Relaxed crystal structures

CsAs (P21/c), relaxed in r2SCAN+rVV10:
{"group": "P2_1/c", "cell": {"a": 7.204, "b": 6.644, "c": 13.522, "beta": 112.75}, "sites": [["As", "4e", 0.3543, 0.8955, 0.2803], ["As", "4e", 0.3581, 0.1594, 0.148], ["Cs", "4e", 0.1973, 0.3917, 0.338], ["Cs", "4e", 0.2423, 0.663, 0.0264]]}

Na2BiAs (P21/c), relaxed in r2SCAN+rVV10:
{"group": "P2_1/c", "cell": {"a": 6.544, "b": 6.273, "c": 11.963, "beta": 117.69}, "sites": [["As", "4e", 0.3109, 0.8913, 0.2934], ["Bi", "4e", 0.2856, 0.1559, 0.1024], ["Na", "4e", 0.1948, 0.4181, 0.3073], ["Na", "4e", 0.2739, 0.6565, 0.0394]]}

KNaBiAs (P21/c), relaxed in r2SCAN+rVV10:
{"group": "P2_1/c", "cell": {"a": 6.35, "b": 6.966, "c": 12.315, "beta": 111.92}, "sites": [["As", "4e", 0.288, 0.9682, 0.2765], ["Bi", "4e", 0.3729, 0.2011, 0.1172], ["Na", "4e", 0.2015, 0.3882, 0.3156], ["K", "4e", 0.2401, 0.695, 0.035]]}

KNaBiAs (P21/c), relaxed in r2SCAN+rVV10:
{"group": "P2_1/c", "cell": {"a": 6.945, "b": 6.455, "c": 12.882, "beta": 119.51}, "sites": [["As", "4e", 0.3418, 0.8917, 0.2997], ["Bi", "4e", 0.2837, 0.1446, 0.1134], ["K", "4e", 0.1974, 0.4089, 0.3224], ["Na", "4e", 0.2672, 0.6518, 0.0459]]}

K2BiAs (P212121), relaxed in r2SCAN+rVV10:
{"group": "P2_12_12_1", "cell": {"a": 6.916, "b": 6.837, "c": 11.924}, "sites": [["K", "4a", 0.0776, 0.1156, 0.4274], ["K", "4a", 0.1687, 0.3428, 0.7925], ["As", "4a", 0.0941, 0.5514, 0.54], ["Bi", "4a", 0.1671, 0.1615, 0.1252]]}

CsKBiAs (P212121), relaxed in r2SCAN+rVV10:
{"group": "P2_12_12_1", "cell": {"a": 7.148, "b": 6.92, "c": 12.776}, "sites": [["K", "4a", 0.0819, 0.1124, 0.4302], ["Cs", "4a", 0.1728, 0.3311, 0.7803], ["As", "4a", 0.0898, 0.5524, 0.5293], ["Bi", "4a", 0.1729, 0.1727, 0.1155]]}

RbKBiAs (P212121), relaxed in r2SCAN+rVV10:
{"group": "P2_12_12_1", "cell": {"a": 6.981, "b": 7.077, "c": 12.101}, "sites": [["Rb", "4a", 0.077, 0.1222, 0.4239], ["K", "4a", 0.1658, 0.3456, 0.7955], ["As", "4a", 0.096, 0.5604, 0.5422], ["Bi", "4a", 0.1637, 0.1621, 0.1217]]}

RbKBiAs (P212121), relaxed in r2SCAN+rVV10:
{"group": "P2_12_12_1", "cell": {"a": 7.039, "b": 6.868, "c": 12.271}, "sites": [["K", "4a", 0.0805, 0.1139, 0.4276], ["Rb", "4a", 0.1727, 0.3396, 0.7866], ["As", "4a", 0.0898, 0.5521, 0.5347], ["Bi", "4a", 0.1717, 0.1674, 0.1214]]}

Rb2BiAs (P212121), relaxed in r2SCAN+rVV10:
{"group": "P2_12_12_1", "cell": {"a": 7.031, "b": 7.201, "c": 12.524}, "sites": [["Rb", "4a", 0.0934, 0.0845, 0.4122], ["Rb", "4a", 0.1704, 0.3284, 0.7777], ["Bi", "4a", 0.0873, 0.5533, 0.5239], ["As", "4a", 0.1856, 0.1797, 0.1193]]}

CsAuAs2 (C2/m), relaxed in r2SCAN+rVV10:
{"group": "C2/m", "cell": {"a": 11.071, "b": 3.718, "c": 6.017, "beta": 85.03}, "sites": [["Au", "2a", 0, 0, 0], ["Cs", "2d", 0, 0.5, 0.5], ["As", "4i", 0.219, 0, 0.88]]}

CsAuBiAs (Cmc21), relaxed in r2SCAN+rVV10:
{"group": "Cmc2_1", "cell": {"a": 4.092, "b": 11.57, "c": 11.84}, "sites": [["Au", "4a", 0, 0.0149, 0], ["As", "4a", 0, 0.2147, 0.9245], ["Bi", "4a", 0, 0.7878, 0.0643], ["Cs", "4a", 0, 0.5205, 0.2616]]}
